Relaxed surfaces of In2W3O12 (Pbcn)

Miller indices refer to the conventional cell with roughly a = 13.7 Å, b = 9.9 Å, c = 10.0 Å. A slab's termination, or an adsorbate's site, needn't be the most stable one. Unless it was free, the lattice is the bulk crystal's, which may come from another functional.

A (100) slab with C added as an adsorbate (1 C, 8 In, 48 O and 12 W atoms), relaxed in RPBE with the first 50 atoms held:
69
Lattice="9.8993 0 0 0 9.9917 0 0 0 28.3082" pbc="T T F"
O 6.73 4.773 6.255
O 3.169 9.769 6.255
O 6.432 2.016 7.075
O 3.467 7.012 7.075
W 5.978 3.76 7.434
O 4.157 4.011 7.383
W 3.921 8.756 7.434
O 5.742 9.007 7.383
In 7.343 0.302 7.897
In 2.556 5.297 7.897
O 9.145 1.555 8.318
O 0.754 6.551 8.318
O 1.279 3.637 8.443
O 8.62 8.633 8.443
O 6.626 4.228 9.051
O 3.273 9.224 9.051
W 0.287 2.498 9.431
W 9.613 7.494 9.431
O 6.731 0.634 9.877
O 3.168 5.63 9.877
O 1.316 1.364 10.352
O 8.583 6.359 10.352
O 9.151 3.391 10.59
O 0.748 8.387 10.59
In 7.426 4.665 11.06
In 2.473 9.66 11.06
O 4.25 0.88 11.396
W 6.025 1.125 11.44
O 5.65 5.876 11.396
W 3.875 6.12 11.44
O 6.356 2.87 11.698
O 3.543 7.865 11.698
O 6.752 0.129 12.742
O 3.147 5.125 12.742
O 1.803 0.129 13.066
O 8.097 5.125 13.066
O 1.407 2.87 14.11
O 8.493 7.865 14.11
O 9.199 0.88 14.412
W 1.075 1.125 14.368
O 0.7 5.876 14.412
W 8.824 6.12 14.368
In 2.477 4.665 14.748
In 7.423 9.66 14.748
O 4.201 3.391 15.218
O 5.698 8.387 15.218
O 6.266 1.364 15.456
O 3.633 6.359 15.456
O 1.782 0.634 15.931
O 8.118 5.63 15.931
W 5.286 2.543 16.371
W 4.646 7.509 16.379
O 1.673 4.304 16.741
O 8.042 9.184 16.813
O 6.306 3.681 17.305
O 3.625 8.66 17.323
O 5.645 6.565 17.519
O 4.309 1.66 17.587
In 2.582 0.477 17.916
In 7.477 5.35 17.927
W 1.024 3.851 18.362
O 9.114 4.116 18.451
W 8.292 8.849 18.588
O 1.425 2.089 18.665
O 8.139 7.019 18.928
C 0.234 9.071 19.299
O 1.43 9.232 19.437
O 1.82 4.826 19.547
O 7.353 9.925 19.571

A (100) slab with O added as an adsorbate (8 In, 49 O and 12 W atoms), relaxed in RPBE with the first 50 atoms held:
69
Lattice="9.8993 0 0 0 9.9917 0 0 0 28.3082" pbc="T T F"
O 6.73 4.773 6.255
O 3.169 9.769 6.255
O 6.432 2.016 7.075
O 3.467 7.012 7.075
W 5.978 3.76 7.434
O 4.157 4.011 7.383
W 3.921 8.756 7.434
O 5.742 9.007 7.383
In 7.343 0.302 7.897
In 2.556 5.297 7.897
O 9.145 1.555 8.318
O 0.754 6.551 8.318
O 1.279 3.637 8.443
O 8.62 8.633 8.443
O 6.626 4.228 9.051
O 3.273 9.224 9.051
W 0.287 2.498 9.431
W 9.613 7.494 9.431
O 6.731 0.634 9.877
O 3.168 5.63 9.877
O 1.316 1.364 10.352
O 8.583 6.359 10.352
O 9.151 3.391 10.59
O 0.748 8.387 10.59
In 7.426 4.665 11.06
In 2.473 9.66 11.06
O 4.25 0.88 11.396
W 6.025 1.125 11.44
O 5.65 5.876 11.396
W 3.875 6.12 11.44
O 6.356 2.87 11.698
O 3.543 7.865 11.698
O 6.752 0.129 12.742
O 3.147 5.125 12.742
O 1.803 0.129 13.066
O 8.097 5.125 13.066
O 1.407 2.87 14.11
O 8.493 7.865 14.11
O 9.199 0.88 14.412
W 1.075 1.125 14.368
O 0.7 5.876 14.412
W 8.824 6.12 14.368
In 2.477 4.665 14.748
In 7.423 9.66 14.748
O 4.201 3.391 15.218
O 5.698 8.387 15.218
O 6.266 1.364 15.456
O 3.633 6.359 15.456
O 1.782 0.634 15.931
O 8.118 5.63 15.931
W 5.222 2.485 16.389
W 4.665 7.486 16.391
O 1.669 4.276 16.751
O 8.297 9.26 16.767
O 6.214 3.613 17.387
O 3.651 8.617 17.353
O 4.188 1.541 17.503
O 5.701 6.539 17.51
In 2.403 0.337 17.929
In 7.484 5.273 17.901
W 1.026 3.815 18.371
O 9.094 4.025 18.434
W 8.411 8.814 18.509
O 1.508 2.087 18.722
O 8.358 7.005 18.746
O 0.938 8.95 18.665
O 7.01 9.465 19.27
O 1.772 4.836 19.548
O 9.818 9.672 19.487

A (100) slab with O added as an adsorbate (8 In, 49 O and 12 W atoms), relaxed in RPBE with the first 50 atoms held:
69
Lattice="9.8993 0 0 0 9.9917 0 0 0 28.3082" pbc="T T F"
O 6.73 4.773 6.255
O 3.169 9.769 6.255
O 6.432 2.016 7.075
O 3.467 7.012 7.075
W 5.978 3.76 7.434
O 4.157 4.011 7.383
W 3.921 8.756 7.434
O 5.742 9.007 7.383
In 7.343 0.302 7.897
In 2.556 5.297 7.897
O 9.145 1.555 8.318
O 0.754 6.551 8.318
O 1.279 3.637 8.443
O 8.62 8.633 8.443
O 6.626 4.228 9.051
O 3.273 9.224 9.051
W 0.287 2.498 9.431
W 9.613 7.494 9.431
O 6.731 0.634 9.877
O 3.168 5.63 9.877
O 1.316 1.364 10.352
O 8.583 6.359 10.352
O 9.151 3.391 10.59
O 0.748 8.387 10.59
In 7.426 4.665 11.06
In 2.473 9.66 11.06
O 4.25 0.88 11.396
W 6.025 1.125 11.44
O 5.65 5.876 11.396
W 3.875 6.12 11.44
O 6.356 2.87 11.698
O 3.543 7.865 11.698
O 6.752 0.129 12.742
O 3.147 5.125 12.742
O 1.803 0.129 13.066
O 8.097 5.125 13.066
O 1.407 2.87 14.11
O 8.493 7.865 14.11
O 9.199 0.88 14.412
W 1.075 1.125 14.368
O 0.7 5.876 14.412
W 8.824 6.12 14.368
In 2.477 4.665 14.748
In 7.423 9.66 14.748
O 4.201 3.391 15.218
O 5.698 8.387 15.218
O 6.266 1.364 15.456
O 3.633 6.359 15.456
O 1.782 0.634 15.931
O 8.118 5.63 15.931
W 5.251 2.509 16.388
W 4.668 7.487 16.384
O 8.221 9.283 16.749
O 1.657 4.101 16.776
O 6.244 3.657 17.367
O 3.663 8.603 17.373
O 4.255 1.522 17.495
O 5.682 6.552 17.526
In 2.448 0.278 17.895
In 7.467 5.389 17.913
O 9.135 4.268 18.417
W 8.844 8.861 18.386
W 1.016 3.885 18.467
O 0.769 9.137 18.463
O 8.37 7.128 18.738
O 2.1 2.125 18.961
O 0.677 2.207 19.435
O 1.763 5.061 19.478
O 8.042 9.875 19.53

A (100) slab with O added as an adsorbate (8 In, 49 O and 12 W atoms), relaxed in RPBE with the first 50 atoms held:
69
Lattice="9.8993 0 0 0 9.9917 0 0 0 28.3082" pbc="T T F"
O 6.73 4.773 6.255
O 3.169 9.769 6.255
O 6.432 2.016 7.075
O 3.467 7.012 7.075
W 5.978 3.76 7.434
O 4.157 4.011 7.383
W 3.921 8.756 7.434
O 5.742 9.007 7.383
In 7.343 0.302 7.897
In 2.556 5.297 7.897
O 9.145 1.555 8.318
O 0.754 6.551 8.318
O 1.279 3.637 8.443
O 8.62 8.633 8.443
O 6.626 4.228 9.051
O 3.273 9.224 9.051
W 0.287 2.498 9.431
W 9.613 7.494 9.431
O 6.731 0.634 9.877
O 3.168 5.63 9.877
O 1.316 1.364 10.352
O 8.583 6.359 10.352
O 9.151 3.391 10.59
O 0.748 8.387 10.59
In 7.426 4.665 11.06
In 2.473 9.66 11.06
O 4.25 0.88 11.396
W 6.025 1.125 11.44
O 5.65 5.876 11.396
W 3.875 6.12 11.44
O 6.356 2.87 11.698
O 3.543 7.865 11.698
O 6.752 0.129 12.742
O 3.147 5.125 12.742
O 1.803 0.129 13.066
O 8.097 5.125 13.066
O 1.407 2.87 14.11
O 8.493 7.865 14.11
O 9.199 0.88 14.412
W 1.075 1.125 14.368
O 0.7 5.876 14.412
W 8.824 6.12 14.368
In 2.477 4.665 14.748
In 7.423 9.66 14.748
O 4.201 3.391 15.218
O 5.698 8.387 15.218
O 6.266 1.364 15.456
O 3.633 6.359 15.456
O 1.782 0.634 15.931
O 8.118 5.63 15.931
W 5.252 2.512 16.379
W 4.662 7.491 16.38
O 1.647 4.364 16.732
O 8.088 9.191 16.829
O 6.269 3.631 17.342
O 3.682 8.671 17.297
O 5.655 6.521 17.517
O 4.251 1.608 17.559
In 7.439 5.325 17.916
In 2.518 0.429 17.956
W 1.013 3.895 18.355
O 0.625 8.565 18.391
O 9.097 4.191 18.49
W 8.643 8.72 18.475
O 1.4 2.137 18.597
O 8.019 7.076 18.945
O 1.513 9.232 19.352
O 1.858 4.823 19.545
O 8.097 9.878 19.624

A (100) slab (8 In, 48 O and 12 W atoms), relaxed in RPBE with the first 50 atoms held:
68
Lattice="9.8993 0 0 0 9.9917 0 0 0 28.3082" pbc="T T F"
O 6.73 4.773 6.255
O 3.169 9.769 6.255
O 6.432 2.016 7.075
O 3.467 7.012 7.075
W 5.978 3.76 7.434
O 4.157 4.011 7.383
W 3.921 8.756 7.434
O 5.742 9.007 7.383
In 7.343 0.302 7.897
In 2.556 5.297 7.897
O 9.145 1.555 8.318
O 0.754 6.551 8.318
O 1.279 3.637 8.443
O 8.62 8.633 8.443
O 6.626 4.228 9.051
O 3.273 9.224 9.051
W 0.287 2.498 9.431
W 9.613 7.494 9.431
O 6.731 0.634 9.877
O 3.168 5.63 9.877
O 1.316 1.364 10.352
O 8.583 6.359 10.352
O 9.151 3.391 10.59
O 0.748 8.387 10.59
In 7.426 4.665 11.06
In 2.473 9.66 11.06
O 4.25 0.88 11.396
W 6.025 1.125 11.44
O 5.65 5.876 11.396
W 3.875 6.12 11.44
O 6.356 2.87 11.698
O 3.543 7.865 11.698
O 6.752 0.129 12.742
O 3.147 5.125 12.742
O 1.803 0.129 13.066
O 8.097 5.125 13.066
O 1.407 2.87 14.11
O 8.493 7.865 14.11
O 9.199 0.88 14.412
W 1.075 1.125 14.368
O 0.7 5.876 14.412
W 8.824 6.12 14.368
In 2.477 4.665 14.748
In 7.423 9.66 14.748
O 4.201 3.391 15.218
O 5.698 8.387 15.218
O 6.266 1.364 15.456
O 3.633 6.359 15.456
O 1.782 0.634 15.931
O 8.118 5.63 15.931
W 5.226 2.489 16.393
W 4.674 7.484 16.393
O 1.673 4.223 16.756
O 8.23 9.217 16.755
O 6.219 3.625 17.381
O 3.682 8.62 17.382
O 4.189 1.541 17.503
O 5.713 6.536 17.503
In 2.393 0.291 17.911
In 7.511 5.287 17.912
W 1.028 3.752 18.373
O 9.106 4 18.429
W 8.875 8.748 18.372
O 0.797 8.997 18.428
O 1.483 2.008 18.731
O 8.424 7.003 18.73
O 1.784 4.764 19.552
O 8.119 9.759 19.551

A (100) slab with F added as an adsorbate (1 F, 8 In, 48 O and 12 W atoms, net moment 1 μB), relaxed in r2SCAN with the first 50 atoms held:
69
Lattice="9.7001 0 0 0 9.7956 0 0 0 27.8092" pbc="T T F"
O 6.56 4.734 6.245
O 3.14 9.631 6.245
O 6.261 1.965 6.902
O 3.439 6.863 6.902
O 4.012 3.913 7.31
O 5.688 8.811 7.31
W 5.815 3.666 7.351
W 3.885 8.564 7.351
In 7.209 0.339 7.78
In 2.492 5.237 7.78
O 8.909 1.629 8.107
O 0.792 6.526 8.107
O 1.217 3.674 8.452
O 8.483 8.572 8.452
O 6.458 4.033 8.98
O 3.242 8.931 8.98
W 0.236 2.449 9.302
W 9.465 7.347 9.302
O 6.547 0.799 9.679
O 3.153 5.697 9.679
O 1.244 1.215 10.071
O 8.457 6.113 10.071
O 8.905 3.191 10.541
O 0.795 8.089 10.541
In 7.283 4.543 10.899
In 2.417 9.441 10.899
O 4.076 0.942 11.182
W 5.832 1.184 11.25
O 5.624 5.84 11.182
W 3.868 6.082 11.25
O 6.144 2.89 11.63
O 3.556 7.788 11.63
O 6.547 0.131 12.483
O 3.153 5.029 12.483
O 1.697 0.131 12.826
O 8.003 5.029 12.826
O 1.294 2.89 13.679
O 8.406 7.788 13.679
O 8.926 0.942 14.128
W 0.982 1.184 14.059
O 0.774 5.84 14.128
W 8.718 6.082 14.059
In 2.433 4.543 14.41
In 7.267 9.441 14.41
O 4.055 3.191 14.769
O 5.645 8.089 14.769
O 6.094 1.215 15.238
O 3.606 6.113 15.238
O 1.697 0.799 15.63
O 8.003 5.697 15.63
W 5.083 2.439 16.024
W 4.629 7.326 16.026
O 1.507 3.905 16.283
O 8.108 8.927 16.327
O 6.083 3.65 16.875
O 3.651 8.552 16.875
O 4.074 1.604 17.22
O 5.663 6.508 17.215
In 2.375 0.331 17.513
In 7.357 5.233 17.524
O 8.952 3.969 17.928
W 1.04 3.741 18.036
W 8.738 8.57 17.961
O 0.836 8.858 18.033
O 2.354 5.093 18.062
O 1.474 2.029 18.345
O 8.319 6.859 18.4
O 7.953 9.619 19.057
F 1.086 4.233 19.864

A (100) slab with F added as an adsorbate (1 F, 8 In, 48 O and 12 W atoms, net moment 1 μB), relaxed in r2SCAN with the first 50 atoms held:
69
Lattice="9.7001 0 0 0 9.7956 0 0 0 27.8092" pbc="T T F"
O 6.56 4.734 6.245
O 3.14 9.631 6.245
O 6.261 1.965 6.902
O 3.439 6.863 6.902
O 4.012 3.913 7.31
O 5.688 8.811 7.31
W 5.815 3.666 7.351
W 3.885 8.564 7.351
In 7.209 0.339 7.78
In 2.492 5.237 7.78
O 8.909 1.629 8.107
O 0.792 6.526 8.107
O 1.217 3.674 8.452
O 8.483 8.572 8.452
O 6.458 4.033 8.98
O 3.242 8.931 8.98
W 0.236 2.449 9.302
W 9.465 7.347 9.302
O 6.547 0.799 9.679
O 3.153 5.697 9.679
O 1.244 1.215 10.071
O 8.457 6.113 10.071
O 8.905 3.191 10.541
O 0.795 8.089 10.541
In 7.283 4.543 10.899
In 2.417 9.441 10.899
O 4.076 0.942 11.182
W 5.832 1.184 11.25
O 5.624 5.84 11.182
W 3.868 6.082 11.25
O 6.144 2.89 11.63
O 3.556 7.788 11.63
O 6.547 0.131 12.483
O 3.153 5.029 12.483
O 1.697 0.131 12.826
O 8.003 5.029 12.826
O 1.294 2.89 13.679
O 8.406 7.788 13.679
O 8.926 0.942 14.128
W 0.982 1.184 14.059
O 0.774 5.84 14.128
W 8.718 6.082 14.059
In 2.433 4.543 14.41
In 7.267 9.441 14.41
O 4.055 3.191 14.769
O 5.645 8.089 14.769
O 6.094 1.215 15.238
O 3.606 6.113 15.238
O 1.697 0.799 15.63
O 8.003 5.697 15.63
W 5.079 2.444 16.019
W 4.615 7.339 16.009
O 1.558 4.129 16.353
O 7.921 8.947 16.391
O 3.592 8.566 16.743
O 6.059 3.672 16.873
O 4.015 1.678 17.19
O 5.602 6.549 17.27
In 7.253 5.272 17.522
In 2.4 0.293 17.637
O 0.726 8.754 17.839
W 0.886 3.694 17.943
O 8.819 4.021 18.037
W 8.653 8.562 17.969
O 1.167 1.958 18.256
O 8.217 6.877 18.445
O 8.062 9.693 19.148
O 1.742 4.598 19.163
F 2.98 9.78 19.499

A (100) slab with F added as an adsorbate (1 F, 8 In, 48 O and 12 W atoms, net moment 1 μB), relaxed in HSE06+D4 with the first 50 atoms held:
69
Lattice="9.7001 0 0 0 9.7956 0 0 0 27.8092" pbc="T T F"
O 6.56 4.734 6.245
O 3.14 9.631 6.245
O 6.261 1.965 6.902
O 3.439 6.863 6.902
O 4.012 3.913 7.31
O 5.688 8.811 7.31
W 5.815 3.666 7.351
W 3.885 8.564 7.351
In 7.209 0.339 7.78
In 2.492 5.237 7.78
O 8.909 1.629 8.107
O 0.792 6.526 8.107
O 1.217 3.674 8.452
O 8.483 8.572 8.452
O 6.458 4.033 8.98
O 3.242 8.931 8.98
W 0.236 2.449 9.302
W 9.465 7.347 9.302
O 6.547 0.799 9.679
O 3.153 5.697 9.679
O 1.244 1.215 10.071
O 8.457 6.113 10.071
O 8.905 3.191 10.541
O 0.795 8.089 10.541
In 7.283 4.543 10.899
In 2.417 9.441 10.899
O 4.076 0.942 11.182
W 5.832 1.184 11.25
O 5.624 5.84 11.182
W 3.868 6.082 11.25
O 6.144 2.89 11.63
O 3.556 7.788 11.63
O 6.547 0.131 12.483
O 3.153 5.029 12.483
O 1.697 0.131 12.826
O 8.003 5.029 12.826
O 1.294 2.89 13.679
O 8.406 7.788 13.679
O 8.926 0.942 14.128
W 0.982 1.184 14.059
O 0.774 5.84 14.128
W 8.718 6.082 14.059
In 2.433 4.543 14.41
In 7.267 9.441 14.41
O 4.055 3.191 14.769
O 5.645 8.089 14.769
O 6.094 1.215 15.238
O 3.606 6.113 15.238
O 1.697 0.799 15.63
O 8.003 5.697 15.63
W 5.084 2.435 16.011
W 4.629 7.323 16.013
O 1.506 3.921 16.278
O 8.114 8.929 16.315
O 6.078 3.64 16.862
O 3.657 8.543 16.863
O 4.077 1.596 17.193
O 5.66 6.499 17.186
In 2.378 0.319 17.496
In 7.354 5.222 17.507
O 8.955 3.965 17.899
W 8.74 8.564 17.938
W 1.033 3.733 18.008
O 0.831 8.857 18.005
O 2.342 5.095 18.067
O 1.473 2.03 18.298
O 8.316 6.858 18.358
O 7.957 9.603 19.03
F 1.081 4.207 19.836

A (100) slab with C added as an adsorbate (1 C, 8 In, 48 O and 12 W atoms), relaxed in RPBE with the first 50 atoms held:
69
Lattice="9.8999 0 0 0 9.991 0 0 0 28.3151" pbc="T T F"
O 1.786 0.22 6.259
O 8.114 5.216 6.259
O 1.484 2.976 7.082
O 8.416 7.972 7.082
O 9.109 0.979 7.382
W 1.029 1.231 7.438
O 0.791 5.974 7.382
W 8.871 6.227 7.438
In 2.396 4.693 7.899
In 7.504 9.689 7.899
O 4.197 3.444 8.322
O 5.703 8.439 8.322
O 6.231 1.362 8.442
O 3.669 6.358 8.442
O 1.675 0.762 9.055
O 8.225 5.757 9.055
W 5.237 2.498 9.433
W 4.663 7.493 9.433
O 1.784 4.366 9.88
O 8.116 9.362 9.88
O 6.268 3.628 10.359
O 3.632 8.624 10.359
O 4.203 1.6 10.589
O 5.697 6.596 10.589
In 2.477 0.33 11.062
In 7.423 5.325 11.062
W 1.077 3.873 11.442
O 9.202 4.118 11.399
W 8.823 8.868 11.442
O 0.698 9.113 11.399
O 1.409 2.127 11.697
O 8.491 7.123 11.697
O 1.805 4.866 12.746
O 8.095 9.861 12.746
O 6.755 4.866 13.069
O 3.145 9.861 13.069
O 6.359 2.127 14.118
O 3.541 7.123 14.118
W 6.027 3.873 14.373
O 4.252 4.118 14.416
W 3.873 8.868 14.373
O 5.648 9.113 14.416
In 7.427 0.33 14.753
In 2.473 5.325 14.753
O 9.153 1.6 15.226
O 0.747 6.596 15.226
O 1.318 3.628 15.456
O 8.582 8.624 15.456
O 6.734 4.366 15.935
O 3.166 9.362 15.935
W 0.211 2.579 16.377
W 9.595 7.473 16.397
O 6.732 0.802 16.756
O 3.239 5.675 16.789
O 8.602 6.317 17.379
O 9.005 3.37 17.52
O 0.732 8.39 17.505
C 1.523 1.484 17.682
In 7.283 4.711 17.94
In 2.68 9.577 18.052
O 1.749 2.578 18.186
W 6.201 1.193 18.438
W 3.876 6.105 18.424
O 5.705 5.977 18.461
O 4.464 0.701 18.625
O 6.418 2.992 18.779
O 3.382 7.811 18.866
O 7.186 0.286 19.537
O 3.19 5.033 19.588

A (100) slab with H added as an adsorbate (1 H, 8 In, 48 O and 12 W atoms, net moment 1 μB), relaxed in r2SCAN with the first 20 atoms held:
69
Lattice="9.7001 0 0 0 9.7956 0 0 0 27.8092" pbc="T T F"
O 6.56 4.732 6.245
O 3.14 9.629 6.245
O 6.259 1.964 6.902
O 3.441 6.862 6.903
O 4.013 3.912 7.312
O 5.688 8.811 7.311
W 5.815 3.665 7.352
W 3.886 8.563 7.352
In 7.209 0.339 7.78
In 2.492 5.237 7.78
O 8.908 1.629 8.108
O 0.792 6.526 8.107
O 1.216 3.674 8.451
O 8.484 8.572 8.451
O 6.459 4.032 8.98
O 3.242 8.93 8.98
W 0.236 2.449 9.301
W 9.465 7.347 9.301
O 6.547 0.799 9.679
O 3.153 5.697 9.679
O 1.265 1.257 10.096
O 8.416 6.166 10.099
O 8.919 3.223 10.525
O 0.787 8.118 10.527
In 7.258 4.536 10.888
In 2.45 9.45 10.856
O 4.057 1.024 11.132
W 5.816 1.172 11.254
O 5.577 5.793 11.271
W 3.829 6.077 11.281
O 6.212 2.839 11.704
O 3.542 7.784 11.661
O 6.412 0.016 12.457
O 3.049 5.056 12.499
O 1.76 0.214 12.774
O 8.024 4.976 12.819
O 1.168 2.947 13.663
O 8.855 0.886 13.825
O 8.26 7.703 13.778
W 0.888 1.22 13.937
W 8.637 5.998 14.131
O 0.702 5.828 14.29
In 7.217 9.435 14.377
In 2.401 4.55 14.458
O 3.934 3.03 14.625
O 5.5 8.332 14.998
O 6.269 1.382 15.111
O 3.7 6.082 15.224
O 1.44 0.784 15.568
O 7.854 5.545 15.644
W 5.029 2.392 15.87
W 4.532 7.362 16.13
O 1.885 4.051 16.439
O 8.122 9.116 16.366
O 5.808 3.712 16.727
O 3.352 8.409 16.991
O 4.134 1.403 17.063
O 5.629 6.666 17.308
In 2.34 0.377 17.396
O 8.946 3.619 17.662
In 7.253 5.044 17.716
W 1.018 3.608 17.944
W 8.691 8.638 17.959
O 0.706 9.02 18.106
O 8.514 6.922 18.167
O 1.566 1.948 18.478
O 1.391 4.745 19.171
O 7.705 9.482 19.298
H 7.684 0.639 19.445

A (100) slab with H added as an adsorbate (1 H, 8 In, 48 O and 12 W atoms, net moment 1 μB), relaxed in r2SCAN with the first 20 atoms held:
69
Lattice="9.7001 0 0 0 9.7956 0 0 0 27.8092" pbc="T T F"
O 6.56 4.732 6.245
O 3.14 9.629 6.245
O 6.259 1.964 6.902
O 3.441 6.862 6.903
O 4.013 3.912 7.312
O 5.688 8.811 7.311
W 5.815 3.665 7.352
W 3.886 8.563 7.352
In 7.209 0.339 7.78
In 2.492 5.237 7.78
O 8.908 1.629 8.108
O 0.792 6.526 8.107
O 1.216 3.674 8.451
O 8.484 8.572 8.451
O 6.459 4.032 8.98
O 3.242 8.93 8.98
W 0.236 2.449 9.301
W 9.465 7.347 9.301
O 6.547 0.799 9.679
O 3.153 5.697 9.679
O 1.27 1.265 10.111
O 8.449 6.153 10.116
O 8.916 3.228 10.523
O 0.786 8.127 10.516
In 7.256 4.547 10.865
In 2.44 9.439 10.889
O 5.668 5.944 11.097
O 4.088 0.95 11.221
W 3.91 6.093 11.236
W 5.843 1.183 11.264
O 6.174 2.876 11.674
O 3.522 7.761 11.684
O 6.564 0.098 12.46
O 3.338 4.947 12.458
O 7.877 5.073 12.83
O 1.725 0.035 12.859
O 1.463 2.806 13.546
O 8.464 7.848 13.519
O 0.812 5.845 13.699
W 8.784 6.149 13.905
W 1.045 1.159 14.049
O 8.976 0.974 14.096
In 2.431 4.573 14.314
In 7.314 9.444 14.383
O 5.74 8.011 14.784
O 4.098 3.364 14.964
O 6.063 1.22 15.088
O 3.407 6.294 15.143
O 8.297 5.865 15.598
O 1.727 0.815 15.659
W 5.201 2.459 16.016
O 1.278 4.108 16.017
W 4.599 7.324 15.967
O 8.147 8.984 16.297
O 6.371 3.553 16.791
O 3.795 8.628 16.833
O 5.524 6.305 17.113
O 4.266 1.681 17.291
In 7.337 5.286 17.376
O 0.937 7.705 17.355
In 2.487 0.531 17.674
W 0.997 4.044 17.773
H 1.355 6.902 17.794
W 8.93 8.322 17.753
O 8.921 4.17 18.099
O 1.667 2.509 18.371
O 1.798 5.44 18.455
O 7.971 6.987 18.454
O 9.072 9.57 18.913

A (100) slab with H added as an adsorbate (1 H, 8 In, 48 O and 12 W atoms, net moment 1 μB), relaxed in r2SCAN with the first 20 atoms held:
69
Lattice="9.7001 0 0 0 9.7956 0 0 0 27.8092" pbc="T T F"
O 6.56 4.732 6.245
O 3.14 9.629 6.245
O 6.259 1.964 6.902
O 3.441 6.862 6.903
O 4.013 3.912 7.312
O 5.688 8.811 7.311
W 5.815 3.665 7.352
W 3.886 8.563 7.352
In 7.209 0.339 7.78
In 2.492 5.237 7.78
O 8.908 1.629 8.108
O 0.792 6.526 8.107
O 1.216 3.674 8.451
O 8.484 8.572 8.451
O 6.459 4.032 8.98
O 3.242 8.93 8.98
W 0.236 2.449 9.301
W 9.465 7.347 9.301
O 6.547 0.799 9.679
O 3.153 5.697 9.679
O 1.281 1.264 10.09
O 8.403 6.165 10.07
O 8.908 3.209 10.522
O 0.785 8.108 10.536
In 7.247 4.543 10.85
In 2.443 9.448 10.861
O 4.098 0.952 11.218
W 5.851 1.18 11.276
O 5.583 5.815 11.264
W 3.832 6.083 11.284
O 6.168 2.875 11.67
O 3.545 7.789 11.657
O 6.546 0.14 12.533
O 3.083 5.085 12.542
O 8.125 5.003 12.695
O 1.689 0.181 12.766
O 8.25 7.749 13.631
O 1.354 2.932 13.681
W 1.013 1.227 14.02
W 8.646 6.061 14.006
O 8.961 0.977 14.112
O 0.697 5.895 14.241
In 2.402 4.638 14.519
In 7.286 9.479 14.479
O 4.112 3.384 14.908
O 5.573 8.255 14.986
O 6.209 1.331 15.329
O 3.48 6.318 15.319
O 7.766 5.532 15.453
O 1.784 0.792 15.565
W 5.091 2.48 16.073
W 4.556 7.431 16.178
O 8.196 8.873 16.288
O 1.63 4.051 16.402
O 3.632 8.641 17.113
O 5.591 6.519 17.288
O 5.825 3.587 17.368
In 7.228 5.116 17.446
In 2.277 0.368 17.546
O 4.088 1.701 17.624
O 8.798 3.816 17.884
W 8.739 8.436 17.933
W 0.891 3.664 17.986
O 0.816 8.792 18.067
O 8.359 6.692 18.227
O 1.351 1.967 18.45
H 4.307 2.129 18.471
O 7.866 9.393 19.051
O 1.508 4.743 19.159

A (100) slab with H added as an adsorbate (1 H, 8 In, 48 O and 12 W atoms, net moment 1 μB), relaxed in r2SCAN with the first 20 atoms held:
69
Lattice="9.7001 0 0 0 9.7956 0 0 0 27.8092" pbc="T T F"
O 6.56 4.732 6.245
O 3.14 9.629 6.245
O 6.259 1.964 6.902
O 3.441 6.862 6.903
O 4.013 3.912 7.312
O 5.688 8.811 7.311
W 5.815 3.665 7.352
W 3.886 8.563 7.352
In 7.209 0.339 7.78
In 2.492 5.237 7.78
O 8.908 1.629 8.108
O 0.792 6.526 8.107
O 1.216 3.674 8.451
O 8.484 8.572 8.451
O 6.459 4.032 8.98
O 3.242 8.93 8.98
W 0.236 2.449 9.301
W 9.465 7.347 9.301
O 6.547 0.799 9.679
O 3.153 5.697 9.679
O 1.267 1.258 10.095
O 8.42 6.163 10.098
O 8.918 3.219 10.525
O 0.788 8.118 10.526
In 7.257 4.53 10.879
In 2.445 9.454 10.864
O 4.064 1.008 11.146
W 5.823 1.168 11.261
O 5.593 5.814 11.253
W 3.843 6.086 11.27
O 6.202 2.843 11.7
O 3.542 7.787 11.661
O 6.431 0.032 12.474
O 3.079 5.05 12.487
O 1.744 0.227 12.784
O 8.042 4.945 12.801
O 8.243 7.697 13.65
O 1.122 2.962 13.658
O 8.849 0.877 13.869
W 0.878 1.232 13.956
W 8.642 6.018 14.074
O 0.709 5.858 14.253
In 2.395 4.554 14.412
In 7.226 9.4 14.407
O 3.86 2.946 14.564
O 5.482 8.303 14.988
O 6.225 1.337 15.115
O 3.684 6.068 15.26
O 1.447 0.82 15.59
O 7.842 5.617 15.596
W 4.966 2.358 15.824
W 4.533 7.352 16.149
O 8.186 8.873 16.294
O 1.856 4.068 16.388
O 5.702 3.751 16.602
O 3.365 8.416 17.006
O 4.084 1.424 17.066
O 8.869 3.424 17.266
O 5.663 6.653 17.309
In 2.314 0.395 17.437
In 7.194 4.956 17.577
W 0.856 3.603 17.786
W 8.76 8.491 17.931
O 8.789 6.636 18.243
O 0.716 9.09 18.189
O 1.534 2.063 18.455
H 9.56 6.059 18.609
O 0.846 4.93 18.934
O 7.722 9.234 19.059
